Relaxed structures from a DFT study of atomic Cl adsorbed on Si(111), with one Cl on each top Si atom

They can include metastable forms and reference structures, such as a clean host or a free molecule. Learned potentials proposed many of the starting structures, and made any amorphous part.

A slab (Cl10H9Si54, net moment 1 μB), relaxed in r2SCAN+rVV10 with the first 27 atoms held:
73
Lattice="11.531 0 0 -5.7655 9.9862 0 0 0 28" pbc="T T F"
H 1.921 1.11 5
H 5.765 1.11 5
H 9.609 1.11 5
H 0 4.439 5
H 3.843 4.439 5
H 7.687 4.439 5
H -1.922 7.767 5
H 1.921 7.767 5
H 5.765 7.767 5
Si 1.922 1.11 6.495
Si 5.766 1.11 6.495
Si 9.609 1.11 6.495
Si 0 4.438 6.495
Si 3.844 4.438 6.495
Si 7.687 4.438 6.495
Si -1.922 7.767 6.495
Si 1.922 7.767 6.495
Si 5.766 7.767 6.495
Si 0 0 7.28
Si 3.844 0 7.28
Si 7.687 0 7.28
Si -1.922 3.329 7.28
Si 1.922 3.329 7.28
Si 5.766 3.329 7.28
Si -3.844 6.657 7.28
Si 0 6.657 7.28
Si 3.844 6.657 7.28
Si 3.843 0.004 9.595
Si 7.699 0.002 9.63
Si 11.519 0.002 9.63
Si -1.922 3.334 9.623
Si 1.924 3.333 9.633
Si 5.763 3.334 9.633
Si 0.013 6.644 9.637
Si 7.675 6.644 9.637
Si 3.844 6.662 9.643
Si -0.003 2.225 10.409
Si 3.844 2.215 10.403
Si 7.691 2.225 10.41
Si -1.921 5.548 10.42
Si -3.835 8.883 10.356
Si -0.008 8.883 10.356
Si 1.943 5.542 10.465
Si 5.747 5.543 10.466
Si 3.844 8.872 10.46
Si 3.846 2.204 12.747
Si -3.814 8.913 12.679
Si -0.027 8.912 12.679
Si -0.011 2.233 12.761
Si 7.7 2.234 12.762
Si -1.921 5.563 12.777
Si 1.912 5.563 12.843
Si 5.779 5.566 12.843
Si 3.844 8.866 12.838
Si 1.909 1.123 13.506
Si 5.781 1.121 13.506
Si -1.921 7.797 13.504
Si 1.84 7.827 13.539
Si 5.849 7.829 13.54
Si 9.61 1.116 13.551
Si -0.01 4.441 13.568
Si 7.7 4.443 13.568
Si 3.845 4.932 14.043
Cl 3.85 3.314 15.33
Cl 1.421 8.05 15.544
Cl 6.265 8.055 15.546
Cl 1.79 1.022 15.559
Cl 5.9 1.017 15.559
Cl 9.611 1.13 15.614
Cl 0.012 4.429 15.63
Cl 7.68 4.43 15.631
Cl 3.845 6.255 15.642
Cl -1.922 7.786 15.561

A slab (Cl10H9Si54, net moment 1 μB), relaxed in r2SCAN+rVV10 with the first 27 atoms held:
73
Lattice="11.531 0 0 -5.7655 9.9862 0 0 0 28" pbc="T T F"
H 1.921 1.11 5
H 5.765 1.11 5
H 9.609 1.11 5
H 0 4.439 5
H 3.843 4.439 5
H 7.687 4.439 5
H -1.922 7.767 5
H 1.921 7.767 5
H 5.765 7.767 5
Si 1.922 1.11 6.495
Si 5.766 1.11 6.495
Si 9.609 1.11 6.495
Si 0 4.438 6.495
Si 3.844 4.438 6.495
Si 7.687 4.438 6.495
Si -1.922 7.767 6.495
Si 1.922 7.767 6.495
Si 5.766 7.767 6.495
Si 0 0 7.28
Si 3.844 0 7.28
Si 7.687 0 7.28
Si -1.922 3.329 7.28
Si 1.922 3.329 7.28
Si 5.766 3.329 7.28
Si -3.844 6.657 7.28
Si 0 6.657 7.28
Si 3.844 6.657 7.28
Si 1.915 3.339 9.63
Si 5.772 3.345 9.636
Si 9.606 3.326 9.623
Si 0.006 6.646 9.63
Si 3.842 6.655 9.643
Si 7.683 6.657 9.633
Si -1.925 9.984 9.595
Si 1.941 9.981 9.636
Si 5.765 9.982 9.633
Si -0.005 2.218 10.409
Si 3.844 2.208 10.356
Si 7.689 2.218 10.419
Si -1.924 5.542 10.409
Si -3.839 8.878 10.404
Si -0.008 8.881 10.356
Si 1.927 5.55 10.46
Si 5.762 5.566 10.465
Si 3.861 8.862 10.464
Si 3.828 2.176 12.68
Si -3.826 8.882 12.748
Si -0.041 8.883 12.679
Si -0.016 2.223 12.761
Si 7.676 2.211 12.777
Si -1.926 5.53 12.761
Si 5.758 5.527 12.842
Si 1.933 5.554 12.838
Si 3.83 8.879 12.842
Si 1.905 1.113 13.507
Si 5.742 1.094 13.504
Si 3.833 4.336 13.541
Si -1.92 7.747 13.506
Si 1.833 7.809 13.539
Si 9.603 1.118 13.567
Si -0.003 4.435 13.551
Si 7.692 4.426 13.568
Si 5.345 7.521 14.04
Cl -4.779 8.312 15.332
Cl 3.844 3.862 15.546
Cl 1.432 8.064 15.544
Cl 5.749 1.101 15.562
Cl 9.626 1.104 15.63
Cl 1.931 1.266 15.561
Cl -0.015 4.426 15.614
Cl 7.693 4.449 15.63
Cl 4.195 6.858 15.636
Cl -1.766 7.694 15.559

A slab (Cl10H9Si54, net moment 1 μB), relaxed in r2SCAN+rVV10 with the first 27 atoms held:
73
Lattice="11.531 0 0 -5.7655 9.9862 0 0 0 28" pbc="T T F"
H 1.921 1.11 5
H 5.765 1.11 5
H 9.609 1.11 5
H 0 4.439 5
H 3.843 4.439 5
H 7.687 4.439 5
H -1.922 7.767 5
H 1.921 7.767 5
H 5.765 7.767 5
Si 1.922 1.11 6.495
Si 5.766 1.11 6.495
Si 9.609 1.11 6.495
Si 0 4.438 6.495
Si 3.844 4.438 6.495
Si 7.687 4.438 6.495
Si -1.922 7.767 6.495
Si 1.922 7.767 6.495
Si 5.766 7.767 6.495
Si 0 0 7.28
Si 3.844 0 7.28
Si 7.687 0 7.28
Si -1.922 3.329 7.28
Si 1.922 3.329 7.28
Si 5.766 3.329 7.28
Si -3.844 6.657 7.28
Si 0 6.657 7.28
Si 3.844 6.657 7.28
Si 0.001 -0.001 9.628
Si 3.846 -0.001 9.628
Si 7.689 -0.001 9.628
Si -1.92 3.328 9.628
Si 1.924 3.328 9.628
Si 5.768 3.328 9.629
Si -3.842 6.656 9.628
Si 0.002 6.656 9.628
Si 3.846 6.657 9.628
Si 0.001 2.219 10.418
Si 3.845 2.219 10.419
Si 7.688 2.219 10.419
Si -1.921 5.548 10.417
Si 1.923 5.547 10.417
Si 5.766 5.548 10.419
Si -3.843 8.876 10.417
Si 0.001 8.876 10.417
Si 3.844 8.876 10.418
Si 0.003 2.218 12.772
Si 3.848 2.218 12.773
Si 7.69 2.218 12.774
Si -1.918 5.544 12.77
Si 1.924 5.546 12.77
Si 5.769 5.545 12.773
Si -3.841 8.875 12.771
Si 0.005 8.874 12.77
Si 3.846 8.874 12.772
Si 1.924 1.109 13.546
Si 5.767 1.107 13.549
Si 9.612 1.108 13.547
Si 0.002 4.438 13.548
Si 3.844 4.438 13.547
Si 7.69 4.438 13.549
Si -1.919 7.765 13.543
Si 1.924 7.765 13.549
Si 5.767 7.766 13.546
Cl 1.922 1.111 15.603
Cl 5.768 1.097 15.606
Cl 9.614 1.108 15.604
Cl 3.843 4.439 15.604
Cl 7.697 4.442 15.606
Cl -0.004 4.459 15.601
Cl -1.946 7.78 15.602
Cl 1.905 7.76 15.601
Cl 5.765 7.766 15.603
Cl -0.386 6.879 18.159
